Relaxed structures: Pnma IrSi(010) on P-4m2 AlInP2(100) [zincblende (110)]

2 cells of IrSi(010) on 3 of AlInP2(100), with [100] along [001]; the film is strained by +2.9% and −3.9% in the plane and +1.5% along its normal. The learned potential PET-MAD placed the film on the substrate, for up to three pairs of terminations. DFT then relaxed up to 6 Å on each side of the interface, with the rest of the substrate held and the rest of the film rigid, and the same atoms of each slab alone.

The strained slab of Pnma IrSi(010) alone (32 Ir and 32 Si atoms), relaxed in r2SCAN+rVV10:
64
Lattice="0 5.688 0 -11.9988 0 0 0 0 25.6" pbc="T T F"
Ir -7.709 1.475 7.034
Ir -1.704 1.476 7.035
Ir -7.135 4.32 7.033
Ir -1.13 4.321 7.036
Si -11.619 0.525 7.067
Si -5.624 0.524 7.061
Si -9.218 3.368 7.066
Si -3.214 3.367 7.061
Ir -10.156 1.614 8.52
Ir -4.158 1.611 8.508
Ir -10.68 4.457 8.517
Ir -4.681 4.455 8.506
Si -6.382 2.643 8.592
Si -0.381 2.644 8.595
Si -8.456 5.487 8.595
Si -2.459 5.487 8.592
Si -11.501 0.619 10.298
Si -5.496 0.621 10.295
Ir -7.697 1.667 10.302
Ir -1.702 1.666 10.302
Si -9.337 3.465 10.298
Si -3.343 3.466 10.294
Ir -7.135 4.51 10.302
Ir -1.14 4.51 10.3
Ir -10.138 1.63 11.939
Ir -4.138 1.631 11.943
Ir -10.698 4.472 11.946
Si -6.334 2.668 11.972
Si -0.337 2.668 11.971
Ir -4.698 4.473 11.95
Si -8.504 5.513 11.965
Si -2.505 5.512 11.965
Si -11.497 0.632 13.636
Si -5.497 0.632 13.636
Ir -7.701 1.658 13.635
Ir -1.702 1.658 13.635
Si -9.323 3.478 13.638
Si -3.324 3.478 13.638
Ir -7.14 4.521 13.635
Ir -1.141 4.521 13.635
Ir -10.147 1.606 15.281
Ir -4.147 1.606 15.281
Si -6.358 2.659 15.325
Si -0.359 2.659 15.325
Ir -10.691 4.447 15.278
Ir -4.692 4.447 15.278
Si -8.481 5.505 15.33
Si -2.482 5.505 15.33
Si -11.439 0.688 17.071
Si -5.44 0.688 17.071
Ir -7.675 1.758 17.122
Ir -1.675 1.758 17.122
Si -9.396 3.533 17.072
Si -3.396 3.533 17.072
Ir -7.163 4.601 17.125
Ir -1.164 4.601 17.125
Ir -10.132 1.843 18.629
Ir -4.132 1.843 18.629
Si -6.205 2.804 18.567
Si -0.206 2.804 18.567
Ir -10.703 4.686 18.628
Ir -4.704 4.686 18.628
Si -8.627 5.65 18.573
Si -2.627 5.65 18.573

The interface (15 Al, 15 In, 32 Ir, 30 P and 32 Si atoms), relaxed in r2SCAN+rVV10:
124
Lattice="0 5.688 0 -11.9988 0 0 0 0 46.08" pbc="T T F"
P -8.002 1.447 7.058
P -4.002 1.447 7.058
P -0.003 1.447 7.058
Al -10.001 2.474 7.732
Al -6.002 2.474 7.732
Al -2.002 2.474 7.732
In -11.997 0.021 9.182
In -7.998 0.021 9.182
In -3.998 0.021 9.182
P -9.999 4.163 9.35
P -5.999 4.163 9.35
P -2 4.163 9.35
P -7.998 1.526 11.269
P -3.999 1.526 11.269
P 0.001 1.526 11.269
Al -9.998 2.829 11.327
Al -5.998 2.829 11.327
Al -1.999 2.829 11.327
In -7.999 0 13.299
In -4 0 13.299
In 0 0 13.299
P -9.999 4.138 13.299
P -5.999 4.138 13.299
P -2 4.138 13.299
P -7.999 1.55 15.298
P -4 1.55 15.298
P 0 1.55 15.298
Al -9.999 2.844 15.298
Al -5.999 2.844 15.298
Al -2 2.844 15.298
In -7.999 0 17.298
In -4 0 17.298
In 0 0 17.298
P -9.999 4.138 17.298
P -5.999 4.138 17.298
P -2 4.138 17.298
P -7.999 1.55 19.298
P -4 1.55 19.298
P 0 1.55 19.298
Al -9.999 2.844 19.298
Al -5.999 2.844 19.298
Al -2 2.844 19.298
P -9.995 4.096 21.349
P -6.03 4.106 21.325
P -2.015 4.178 21.27
In -11.968 5.644 21.253
In -8.022 5.672 21.298
In -4.049 5.672 21.279
P -11.968 1.619 23.16
P -3.992 1.583 23.229
Al -1.996 2.852 23.22
P -8.061 1.492 23.316
Al -6.07 2.762 23.327
Al -9.952 2.892 23.444
In -4.018 5.667 25.145
P -6.036 4.09 25.232
In -0.561 0.572 25.277
P -1.989 3.996 25.327
In -8.007 0.059 25.42
P -9.969 3.9 25.659
Ir -0.08 4.211 27.036
Si -8.567 3.141 27.361
Si -2.359 3.204 27.448
Si -4.754 0.353 27.537
Ir -6.977 1.27 27.587
Ir -6.351 4.08 27.596
Si -10.795 0.395 27.7
Ir -0.913 1.342 27.695
Si -5.429 2.411 29.046
Ir -3.796 4.248 29.001
Si -1.584 5.164 28.989
Ir -3.3 1.409 29.114
Ir -9.329 1.503 29.071
Si -11.54 2.602 29.057
Ir -9.926 4.318 29.087
Si -7.756 5.293 29.054
Ir -6.892 1.37 30.647
Ir -6.274 4.2 30.563
Si -4.709 0.343 30.694
Ir -0.868 1.383 30.687
Si -8.47 3.245 30.73
Si -2.461 3.218 30.728
Si -10.716 0.385 30.754
Ir -0.307 4.24 30.789
Ir -9.279 1.437 32.288
Ir -3.303 1.436 32.27
Si -5.514 2.436 32.334
Ir -9.866 4.279 32.326
Ir -3.91 4.27 32.283
Si -7.656 5.274 32.311
Si -11.48 2.44 32.363
Si -1.723 5.299 32.376
Si -10.67 0.411 33.998
Si -4.671 0.411 33.998
Ir -6.874 1.436 33.997
Ir -0.875 1.436 33.997
Si -8.497 3.257 33.999
Si -2.497 3.257 33.999
Ir -6.313 4.3 33.996
Ir -0.314 4.3 33.996
Ir -9.32 1.384 35.643
Ir -3.321 1.384 35.643
Ir -9.865 4.225 35.639
Ir -3.865 4.225 35.639
Si -11.531 2.437 35.687
Si -5.531 2.437 35.687
Si -7.655 5.283 35.692
Si -1.655 5.283 35.692
Si -10.612 0.466 37.433
Si -4.613 0.466 37.433
Si -8.569 3.311 37.433
Si -2.57 3.311 37.433
Ir -6.848 1.536 37.484
Ir -0.849 1.536 37.484
Ir -6.337 4.38 37.487
Ir -0.337 4.38 37.487
Si -11.378 2.582 38.929
Si -5.378 2.582 38.929
Si -7.8 5.428 38.935
Si -1.8 5.428 38.935
Ir -9.305 1.621 38.991
Ir -3.306 1.621 38.991
Ir -9.877 4.464 38.989
Ir -3.877 4.464 38.989
